Relaxed structures from a DFT study of the aqueous cleavage of the Si-Si bond of SiH2(SiH3)-SiH3 (a cluster model of silicon) by water (helped by H3PO4); 3 further explicit waters

They can include metastable forms and fragments. Learned potentials proposed many of the starting structures.

The reactants' complex (19 H, 8 O, 1 P and 3 Si atoms, singlet), relaxed in B3LYP-D4 in a continuum of water:
31
pbc="F F F"
Si 1.555 -2.334 -1.949
Si 1.67 -1.935 0.366
Si -0.379 -2.374 1.421
O 0.603 1.045 3.028
O 0.007 0.468 -1.266
P 0.004 1.815 -0.445
O -0.9 2.844 -1.209
O -0.751 1.547 0.904
O 1.393 2.318 -0.304
O -3.293 2.022 -1.728
O -2.374 -0.583 -1.79
O 2.884 2.006 1.95
H 0.154 -2.293 -2.438
H 2.098 -3.687 -2.25
H 2.357 -1.34 -2.709
H 2.686 -2.85 0.962
H 2.108 -0.546 0.646
H -0.306 -2.038 2.87
H -0.708 -3.82 1.296
H -1.488 -1.592 0.821
H 1.51 1.351 2.762
H 0.7 0.115 3.284
H -0.885 0.048 -1.447
H -1.862 2.555 -1.393
H -0.202 1.278 1.727
H -3.91 2.166 -0.993
H -3.135 1.049 -1.751
H -2.653 -1.22 -1.112
H -2.41 -1.069 -2.631
H 2.399 2.169 1.102
H 3.127 2.885 2.278

The products' complex (19 H, 8 O, 1 P and 3 Si atoms, singlet), relaxed in B3LYP-D4 in a continuum of water:
31
pbc="F F F"
Si 0.924 -2.209 1.641
Si -1.375 -1.756 1.418
Si 0.603 -3.051 -2.65
O -1.382 3.597 -0.022
O 1.165 0.393 -1.002
P 0.153 1.025 -2.033
O 0.165 2.581 -1.812
O 0.505 0.664 -3.423
O -1.284 0.507 -1.649
O -0.771 1.924 2.045
O -1.679 -0.23 0.81
O 1.81 1.65 1.239
H 1.612 -1.08 2.321
H 1.58 -2.444 0.331
H 1.093 -3.431 2.474
H -2.028 -1.891 2.749
H -2.017 -2.699 0.472
H 1.908 -2.36 -2.532
H 0.199 -3.107 -4.077
H 0.731 -4.435 -2.126
H -1.261 3.052 0.794
H -2.314 3.487 -0.269
H 1.372 0.905 -0.165
H 0.206 1.866 1.914
H -0.427 -2.328 -1.872
H 2.315 2.469 1.099
H -0.92 2.084 2.99
H -1.431 0.22 -0.69
H -1.374 0.558 1.346
H -0.462 2.962 -1.097
H 2.385 1.078 1.774

An intermediate (19 H, 8 O, 1 P and 3 Si atoms, singlet), relaxed in B3LYP-D4 in a continuum of water:
31
pbc="F F F"
Si -2.097 1.253 1.126
Si -2.736 -0.284 -0.533
Si -0.539 2.3 -2.59
O 1.598 -0.566 2.806
O -0.067 -2.806 -1.235
P 1.064 -2.545 -0.191
O 2.154 -1.633 -0.631
O 1.7 -3.967 0.075
O 0.311 -2.064 1.094
O -1.468 -0.675 -1.563
O 1.945 1.793 1.388
O 1.874 0.889 -0.997
H -3.244 1.451 2.054
H -0.944 0.735 1.905
H -1.73 2.569 0.544
H -3.88 0.245 -1.321
H -3.138 -1.575 0.076
H -0.179 3.681 -2.077
H -0.291 2.506 -4.072
H -2.051 2.421 -2.569
H 1.086 -0.464 3.626
H 2.453 -0.934 3.083
H 0.84 -1.515 1.76
H 1.933 -0.126 -0.894
H 1.089 -4.655 0.391
H -0.913 0.103 -1.864
H -0.643 -1.986 -1.419
H 1.796 1.004 1.961
H 1.222 2.406 1.595
H 0.992 1.15 -1.482
H 1.862 1.291 -0.046
